Relaxed surfaces of Pt2In2Al (P-3m1)

Miller indices refer to the conventional cell with roughly a = 4.4 Å, c = 5.6 Å. A slab's termination, or an adsorbate's site, needn't be the most stable one. Unless it was free, the lattice is the bulk crystal's, which may come from another functional.

A (01-11) slab (5 Al, 10 In and 10 Pt atoms), relaxed in r2SCAN:
25
Lattice="4.3716 0 0 -2.1858 6.7596 0 0 0 28.8425" pbc="T T F"
In 2.186 3.873 7.206
Pt 0 5.477 7.73
Al 0 0.087 8.127
Pt 2.186 1.426 8.689
In 0 3.055 9.073
In 0 5.874 10.371
Pt 0 0.773 10.73
Al 2.186 2.185 11.196
Pt 0 3.521 11.869
In 2.186 5.188 12.277
In 0 1.19 13.446
Pt 2.186 2.851 13.826
Al 0 4.241 14.421
Pt 2.186 5.631 15.016
In 2.186 0.532 15.396
In 2.186 3.294 16.566
Pt 0 4.961 16.974
Al 2.186 6.297 17.647
Pt 2.186 0.95 18.113
In 0 2.607 18.471
In 0 5.426 19.77
Pt 0 0.296 20.154
Al 2.186 1.635 20.716
Pt 0 3.004 21.112
In 2.186 4.609 21.636

A (0001) slab (3 Al, 6 In and 6 Pt atoms), relaxed in r2SCAN:
15
Lattice="4.3716 0 0 -2.1858 3.7859 0 0 0 29.5125" pbc="T T F"
In 0 2.524 7.18
Pt 2.186 1.262 8.287
Al 0 0 9.06
Pt 0 2.524 10.003
In 2.186 1.262 11.107
In 0 2.524 12.758
Pt 2.186 1.262 13.952
Al 0 0 14.756
Pt 0 2.524 15.561
In 2.186 1.262 16.754
In 0 2.524 18.405
Pt 2.186 1.262 19.51
Al 0 0 20.452
Pt 0 2.524 21.226
In 2.186 1.262 22.332

A (01-12) slab (6 Al, 12 In and 12 Pt atoms), relaxed in r2SCAN:
30
Lattice="4.3716 0 0 0 9.4176 0 0 0 25.7884" pbc="T T F"
In 0 3.27 6.976
In 0 6.328 7.049
Al 0 0.138 7.27
Pt 2.186 8.107 7.298
Pt 2.186 1.58 7.465
In 2.186 6.24 9.283
Al 2.186 3.159 9.408
Pt 0 1.612 9.493
Pt 0 4.579 9.626
In 2.186 9.33 9.681
Pt 2.186 4.611 11.669
Al 0 6.129 11.701
In 0 9.315 11.701
Pt 2.186 7.58 11.833
In 0 2.917 11.884
In 2.186 2.885 13.904
Pt 0 7.64 13.955
Pt 0 1.191 14.12
In 2.186 5.904 14.088
Al 2.186 9.09 14.087
In 0 5.889 16.107
Pt 2.186 1.223 16.162
Pt 2.186 4.19 16.296
Al 0 2.643 16.38
In 0 8.98 16.505
Pt 0 4.221 18.323
Al 2.186 5.664 18.518
Pt 0 7.112 18.491
In 2.186 8.891 18.739
In 2.186 2.532 18.812

A (11-20) slab (6 Al, 12 In and 12 Pt atoms), relaxed in r2SCAN:
30
Lattice="5.5999 0 0 0 7.5719 0 0 0 25.269" pbc="T T F"
In 1.978 2.539 6.956
In 3.621 5.032 6.956
Al 0 0 7.333
Pt 4.821 2.475 7.26
Pt 0.779 5.097 7.26
In 3.572 1.283 9.313
Al 0 3.786 9.32
In 2.028 6.288 9.313
Pt 0.834 1.245 9.456
Pt 4.766 6.327 9.456
Pt 4.777 2.526 11.526
Pt 0.823 5.046 11.526
Al 0 0 11.562
In 1.996 2.531 11.565
In 3.604 5.041 11.565
Pt 0.823 1.26 13.743
In 3.604 1.255 13.704
Al 0 3.786 13.707
In 1.996 6.317 13.704
Pt 4.777 6.312 13.743
Pt 4.766 2.541 15.813
Pt 0.834 5.031 15.813
Al 0 0 15.949
In 2.028 2.503 15.956
In 3.572 5.069 15.956
Al 0 3.786 17.936
Pt 0.779 1.311 18.009
Pt 4.821 6.261 18.009
In 3.621 1.246 18.313
In 1.978 6.325 18.313

A (01-13) slab (7 Al, 14 In and 14 Pt atoms), relaxed in r2SCAN:
35
Lattice="4.3716 0 0 -2.1858 12.6633 0 0 0 25.716" pbc="T T F"
In 0.003 3.099 7.184
Pt 2.189 1.551 7.785
Al 0.002 0.085 7.875
Pt 0.002 11.36 8.139
In 2.187 9.561 8.189
In 2.19 6.591 8.586
Pt 0.002 4.943 9.296
Al 2.188 3.513 9.395
Pt 0.003 1.96 9.833
In 2.188 0.339 10.271
In 0.001 9.888 10.421
Al 0.001 6.863 11.031
Pt 2.186 8.301 11.021
Pt 2.187 5.338 11.293
In -0.001 3.731 11.868
In 0.002 0.683 12.265
Pt -0.001 11.634 12.652
Al 2.186 10.187 12.858
Pt 0.001 8.74 13.064
In 2.184 7.028 13.451
In 2.187 3.98 13.848
Pt -0.001 2.373 14.423
Al 2.185 0.848 14.685
Pt 2.186 12.073 14.695
In -0.001 10.486 15.295
In -0.002 7.371 15.445
Pt 2.183 5.75 15.883
Al -0.002 4.197 16.321
Pt 2.184 2.767 16.42
In -0.004 1.119 17.13
In 2.185 10.813 17.527
Pt -0.002 9.013 17.578
Al 2.183 7.626 17.841
Pt -0.003 6.159 17.931
In 2.183 4.611 18.532

A (21-31) slab (16 Al, 32 In and 32 Pt atoms), relaxed in r2SCAN:
80
Lattice="9.4176 0 0 -0.5718 14.1969 0 0 0 25.4905" pbc="T T F"
In 9.107 2.393 7.042
In 8.918 9.522 7.178
Al 3.153 2.442 7.551
In -0.03 5.14 7.897
In -0.208 12.295 7.953
Pt 1.623 0.612 8.09
Pt 7.814 7.287 8.12
Pt 8.195 0.175 8.185
Pt 1.181 7.58 8.153
In 2.958 5.629 8.39
In 2.715 12.746 8.468
Al 6.168 5.567 8.741
Al 5.93 12.706 8.86
Pt 4.607 3.635 9.159
Pt 1.326 10.432 9.347
Pt 1.578 3.317 9.373
Pt 4.361 10.805 9.365
In 6.349 1.572 9.498
In 6.083 8.709 9.548
In 3.117 8.398 9.784
Al 0.091 1.256 10.068
Al -0.193 8.339 10.059
In 3.336 1.269 10.166
Pt 4.596 6.217 10.683
Pt 7.529 6.407 10.768
Pt 4.339 13.388 10.791
Pt 7.305 13.545 10.879
In -0.173 4.319 11.134
In -0.396 11.435 11.135
Al 3.044 4.201 11.309
In 6.23 4.011 11.403
Al 2.788 11.261 11.373
In 6.034 11.182 11.463
Pt 7.653 9.07 12.031
Pt 7.967 2.001 12.054
Pt 1.52 2.114 12.133
Pt 1.241 9.236 12.079
In 2.867 7.098 12.555
In -0.09 6.895 12.737
Al 6.081 6.932 12.709
Al 5.809 14.118 12.782
In 2.562 14.155 12.753
In -0.395 13.952 12.936
Pt 1.524 4.739 13.357
Pt 4.495 4.853 13.437
Pt 1.231 11.814 13.411
Pt 4.236 11.98 13.459
In 5.855 9.868 14.028
In 6.231 2.842 14.088
Al -0.316 9.789 14.117
Al 0 2.652 14.181
In 3.217 2.534 14.356
In 2.868 9.616 14.356
Pt 4.585 7.505 14.611
Pt 4.933 0.446 14.722
Pt 7.551 7.662 14.699
Pt 7.865 0.637 14.807
In 9.125 5.584 15.325
Al 2.952 5.597 15.423
Al 2.665 12.711 15.432
In 8.773 12.652 15.707
In 5.807 12.341 15.943
In 6.112 5.282 15.992
Pt 1.466 3.536 16.117
Pt 7.529 10.245 16.125
Pt 1.146 10.618 16.143
Pt 7.855 3.218 16.331
Al 5.96 8.345 16.63
Al 6.294 1.287 16.75
In -0.243 8.304 17.023
In 0.086 1.224 17.101
Pt 4.267 6.678 17.305
Pt 1.291 13.47 17.338
Pt 1.421 6.241 17.4
Pt 4.076 13.763 17.371
In 2.68 8.755 17.537
In 3.074 1.714 17.593
Al -0.109 4.411 17.94
In 2.971 11.528 18.313
In 3.354 4.46 18.448

A (22-41) slab (10 Al, 20 In and 20 Pt atoms), relaxed in r2SCAN:
50
Lattice="7.5719 0 0 3.7859 11.4111 0 0 0 24.755" pbc="T T F"
In 2.89 3.699 7.189
In 5.041 7.784 7.451
Pt 5.095 5.155 7.609
Al 7.562 5.695 7.784
Pt 2.442 6.419 7.856
In 10.021 9.132 8.078
In 1.188 1.543 8.553
Pt 5.078 10.264 8.565
Al 7.519 11.008 8.831
Pt 6.229 0.31 8.858
In 6.119 3.048 8.934
Pt 8.789 4.196 9.491
Al 3.765 5.19 9.748
Pt 6.354 5.832 10.041
In 8.81 7.056 10.147
In 6.238 8.579 10.305
Pt 8.788 9.753 10.7
Al 3.775 10.631 10.765
In 5.059 1.158 11.145
Pt 6.29 11.376 11.062
In 2.48 2.658 11.309
Pt 5.022 3.828 11.687
Al 7.584 4.559 11.797
Pt 2.535 5.457 12.017
In 5.033 6.621 12.25
In 10.111 8.193 12.505
Pt 5.037 9.357 12.738
Al 7.56 10.255 12.958
Pt 10.122 10.986 13.068
In 1.305 0.744 13.446
In 6.298 2.245 13.61
Pt 1.282 3.438 13.693
Al 3.797 4.183 13.99
Pt 6.356 5.061 14.055
In 8.906 6.235 14.45
In 6.334 7.758 14.608
Pt 8.789 8.982 14.714
Al 3.806 9.624 15.007
Pt 6.355 10.618 15.264
In 5.239 0.355 15.821
Pt 5.128 3.093 15.897
Al 7.625 3.806 15.924
In 2.598 1.86 16.202
Pt 2.493 4.55 16.19
In 5.122 5.682 16.677
Pt 5.13 8.395 16.899
Al 7.582 9.119 16.971
Pt 10.049 9.659 17.146
In 2.531 7.03 17.304
In 4.682 11.115 17.566

A (21-30) slab (16 Al, 32 In and 32 Pt atoms), relaxed in r2SCAN:
80
Lattice="11.1998 0 0 0 11.5662 0 0 0 25.7876" pbc="T T F"
Al 0.295 11.392 7.436
In 9.283 8.929 7.608
In 3.7 9.025 7.695
Pt 0.887 9.038 7.82
In 7.661 6.355 7.893
In 2.046 6.481 7.87
Pt 6.529 8.826 7.886
Pt 4.824 6.525 8.25
Pt 10.501 6.53 8.234
In 3.633 1.657 8.742
Al 0.048 4.169 8.71
In 9.17 1.796 8.848
Al 5.597 4.184 8.754
Pt 0.752 1.717 8.971
Pt 6.382 1.806 9.133
In 7.539 10.862 9.285
In 2.042 10.786 9.618
Pt 4.791 10.775 9.612
Pt 10.317 10.806 9.613
Al 0.049 8.246 10.051
Al 5.669 8.255 10.089
In 3.583 5.786 10.501
In 9.207 5.811 10.489
Pt 0.856 5.76 10.629
Pt 6.45 5.79 10.639
In 2.026 3.222 10.912
In 7.619 3.316 11.007
Pt 10.392 3.31 11.03
Pt 4.763 3.32 11.068
Al 5.619 0.849 11.42
Al 11.139 0.846 11.422
Pt 0.806 9.924 11.943
In 3.628 9.933 11.943
In 9.156 9.953 11.867
Pt 6.425 9.956 11.967
In 2.016 7.471 12.422
Pt 4.772 7.468 12.435
In 7.609 7.49 12.433
Pt 10.372 7.485 12.41
Al 0.032 4.954 12.887
Al 5.568 4.96 12.9
Pt 0.828 2.446 13.353
In 3.584 2.443 13.365
Pt 6.427 2.429 13.378
In 9.191 2.424 13.354
In 1.972 11.547 13.844
Pt 10.375 11.524 13.821
Pt 4.794 11.556 13.844
In 7.644 11.527 13.921
Al 5.661 9.068 14.365
Al 11.181 9.065 14.368
Pt 0.837 6.594 14.719
Pt 6.407 6.604 14.757
In 9.18 6.598 14.781
In 3.574 6.692 14.876
Pt 10.35 4.124 15.148
Pt 4.744 4.154 15.159
In 2.016 4.128 15.287
In 7.593 4.103 15.299
Al 5.551 1.668 15.737
Al 11.131 1.659 15.698
Pt 0.809 10.705 16.175
In 3.558 10.695 16.17
Pt 6.483 10.674 16.174
In 9.261 10.618 16.503
Pt 10.418 8.107 16.655
Pt 4.848 8.197 16.817
In 7.63 8.118 16.939
Al 0.003 5.73 17.034
In 1.966 8.257 17.045
Al 5.552 5.745 17.077
Pt 0.775 3.388 17.538
Pt 6.299 3.383 17.553
Pt 10.271 1.088 17.902
In 3.554 3.433 17.917
In 9.139 3.558 17.894
Pt 4.713 0.876 17.968
In 1.9 0.888 18.093
In 7.517 0.985 18.179
Al 5.305 10.088 18.352

A (11-24) slab (9 Al, 18 In and 18 Pt atoms), relaxed in r2SCAN:
45
Lattice="7.5719 0 0 0 10.3828 0 0 0 24.7587" pbc="T T F"
In 2.913 1.273 7.225
Pt 3.035 6.895 7.434
Al 3.917 4.739 7.917
In 5.482 7.766 7.923
In 6.391 0.108 8.152
Pt 5.047 2.509 8.317
Pt 6.294 5.139 8.538
Al 7.527 2.938 8.87
In 1.237 5.891 9.111
Pt 1.236 0.728 9.337
In 2.548 8.696 9.373
Pt 2.445 3.414 9.52
Al 3.784 1.149 10.096
In 4.993 4.012 10.637
Pt 5.013 9.271 10.559
In 6.301 6.843 10.69
Pt 6.282 1.532 10.778
Al 7.552 9.677 11.126
Pt 1.255 7.501 11.598
In 1.224 2.248 11.675
In 2.453 5.056 11.781
Pt 2.511 10.151 11.901
Al 3.786 7.881 12.379
Pt 5.061 5.611 12.857
In 5.119 0.323 12.977
In 6.348 3.132 13.083
Pt 6.317 8.261 13.161
Al 0.02 6.085 13.632
Pt 1.29 3.848 13.981
In 2.578 1.368 14.121
In 1.271 8.92 14.069
Pt 2.559 6.492 14.199
Al 3.788 4.231 14.663
Pt 5.127 1.965 15.239
Pt 6.336 4.652 15.422
In 5.023 7.066 15.386
In 6.335 9.871 15.648
Al 0.044 2.441 15.888
Pt 1.277 0.241 16.221
Pt 2.525 2.871 16.442
In 1.181 5.271 16.606
Al 3.655 0.641 16.842
In 2.09 7.997 16.836
Pt 4.537 8.867 17.325
In 4.659 4.106 17.533

A (12-33) slab (20 Al, 40 In and 40 Pt atoms), relaxed in r2SCAN:
100
Lattice="11.5662 0 0 -1.6523 14.112 0 0 0 25.6965" pbc="T T F"
Al 0.253 0.026 7.493
Pt 2.607 0.743 7.598
Pt 1.981 7.747 7.615
In 4.255 9.092 7.67
In 4.956 2.034 7.789
In 10.269 3.779 7.877
In 9.495 10.594 7.925
In 8.288 7.989 8.182
In 9.034 1.136 8.284
Pt -0.03 12.252 8.311
Al 2.52 13.073 8.321
Pt 0.827 5.277 8.399
Al 3.404 6.019 8.458
Pt 5.789 6.981 8.591
Pt 4.912 14.061 8.576
In 2.328 3.154 8.748
In 1.609 10.199 8.687
Pt 4.147 11.344 9.313
Pt 4.987 4.271 9.36
Al 7.375 5.245 9.518
Al 6.54 12.356 9.476
Pt 8.983 13.282 9.512
Pt 9.789 6.149 9.562
In 0.631 7.516 9.866
In 1.635 0.373 10.076
In 6.747 2.229 10.126
In 5.972 9.302 10.066
Pt 9.083 3.521 10.488
Pt 8.247 10.675 10.477
Al 0.003 4.42 10.626
Al -0.837 11.453 10.564
Pt 1.651 12.375 10.729
Pt 2.496 5.307 10.802
In 10.633 1.441 11.124
In 4.936 6.532 11.117
In 9.72 8.505 11.074
In 4.08 13.584 11.101
Pt 1.62 2.628 11.622
Pt 0.773 9.672 11.562
Al 3.291 10.526 11.599
Al 4.131 3.494 11.665
Pt 5.749 11.531 11.902
Pt 6.598 4.46 11.953
In 9.076 5.731 12.157
In 8.252 12.815 12.166
In 2.417 7.61 12.309
In 3.313 0.562 12.426
Pt 5.783 1.746 12.715
Pt 4.944 8.808 12.664
Al 7.418 9.78 12.845
Al 8.279 2.682 12.851
Pt 10.753 3.654 13.033
Pt 9.914 10.717 12.982
In 0.818 11.9 13.271
In 1.714 4.853 13.387
In 6.621 6.732 13.539
In 5.793 13.759 13.531
Pt 9.099 8.003 13.744
Pt 9.948 0.931 13.795
Al 0 8.969 14.031
Al 0.84 1.936 14.098
Pt 3.357 2.79 14.134
Pt 2.511 9.834 14.074
In 5.977 3.958 14.622
In 10.761 5.93 14.58
In 5.064 11.021 14.573
In 9.964 12.99 14.595
Pt 1.634 7.155 14.894
Pt 2.48 0.087 14.968
Al 4.968 1.009 15.133
Al 4.127 8.042 15.07
Pt 7.45 1.787 15.22
Pt 6.614 8.941 15.209
In 9.725 3.161 15.631
In 8.95 10.234 15.571
In 2.496 12.09 15.621
In 3.5 4.946 15.83
Pt 5.908 6.313 16.135
Al 9.157 0.106 16.221
Al 8.322 7.218 16.178
Pt 5.062 13.292 16.184
Pt -0.856 8.191 16.337
Pt -0.016 1.118 16.383
In 1.802 9.308 16.949
In 2.522 2.263 17.009
Pt 9.908 5.481 17.106
Pt 9.133 12.514 17.12
Al 0.726 6.443 17.238
Pt 3.304 7.186 17.298
Pt 4.161 0.21 17.386
In 6.663 11.326 17.413
Al -0.041 13.501 17.376
In 7.409 4.474 17.515
In 6.202 1.868 17.771
In 5.428 8.684 17.82
In -0.825 10.428 17.908
In -0.124 3.37 18.027
Pt 2.149 4.716 18.082
Pt 1.524 11.72 18.098
Al 3.877 12.436 18.203

A (31-40) slab (10 Al, 20 In and 20 Pt atoms), relaxed in r2SCAN:
50
Lattice="5.5999 0 0 0 15.7621 0 0 0 24.4903" pbc="T T F"
In 3.728 13.204 7.271
Pt 0.947 13.079 7.446
In 2.065 10.61 7.605
Al 0.232 4.178 7.786
Pt 4.856 10.797 7.986
In 3.668 1.835 8.052
Pt 0.861 1.885 8.347
Al 0.041 8.548 8.677
In 1.977 15.192 8.703
Pt 4.8 15.2 8.947
In 3.556 6.153 9.017
Pt 0.735 6.16 9.16
Al 0.076 12.709 9.68
In 2.033 3.706 10.018
Pt 4.748 3.699 10.074
In 3.589 10.316 10.293
Pt 0.848 10.295 10.459
Al 0.032 1.227 10.675
In 2.011 7.843 10.996
Pt 4.765 7.902 11.059
In 3.591 14.602 11.27
Pt 0.83 14.575 11.396
Al 5.537 5.494 11.675
In 2.023 12.189 12.044
Pt 4.77 12.138 12.062
Pt 0.83 3.017 12.428
In 3.577 2.967 12.447
Al 0.063 9.662 12.815
Pt 4.77 0.581 13.094
In 2.008 0.554 13.221
Pt 0.835 7.254 13.432
In 3.589 7.313 13.494
Al 5.568 13.929 13.815
Pt 4.752 4.861 14.031
In 2.011 4.84 14.197
Pt 0.852 11.457 14.416
In 3.567 11.45 14.472
Al 5.524 2.447 14.81
Pt 4.865 8.996 15.33
In 2.044 9.003 15.474
Pt 0.8 15.718 15.543
Al 5.559 6.608 15.814
In 3.623 15.726 15.787
Pt 4.739 13.271 16.143
In 1.932 13.321 16.439
Pt 0.744 4.359 16.505
Al 5.368 10.978 16.705
In 3.535 4.546 16.885
Pt 4.652 2.077 17.045
In 1.872 1.951 17.219

A (12-32) slab (9 Al, 18 In and 18 Pt atoms), relaxed in r2SCAN:
45
Lattice="7.1042 0 0 1.724 10.2387 0 0 0 24.6425" pbc="T T F"
In 2.528 0.811 6.853
Pt 7.418 2.141 7.546
Al 5.83 4.087 7.486
Pt 3.908 5.726 7.454
In 1.635 7.237 7.458
In 5.266 0.669 7.849
In 1.712 4.32 8.125
Pt 2.462 9.608 8.461
Pt 6.496 6.234 8.599
Al 4.464 7.901 8.552
Al 1.321 1.612 9.776
In 7.33 8.595 9.753
Pt 5.056 10.114 9.764
Pt 6.515 3.491 9.881
In 4.233 4.981 9.984
In 4.339 2.126 10.815
Al 7.179 5.644 11.02
Pt 2.017 3.826 11.074
Pt 5.134 7.37 11.072
In 2.861 8.963 11.099
Pt 2.058 1.076 12.242
In 2.891 6.205 12.241
Al 5.759 9.559 12.321
In 6.904 2.675 12.402
Pt 7.737 7.804 12.4
In 8.657 10.156 13.544
Pt 4.661 1.51 13.571
Al 2.615 3.236 13.623
Pt 7.777 5.054 13.569
In 5.455 6.754 13.828
In 5.561 3.899 14.658
Pt 3.279 5.389 14.762
In 2.465 0.284 14.889
Al 1.369 7.268 14.866
Pt 6.462 9.005 14.879
Pt 3.298 2.645 16.043
Al 5.33 0.979 16.09
Pt 1.952 9.51 16.182
In 0.978 4.56 16.517
In 4.528 8.211 16.794
Pt 2.376 6.739 17.097
In 1.055 1.643 17.184
Pt 5.886 3.154 17.188
Al 3.964 4.793 17.157
In 7.266 8.069 17.79
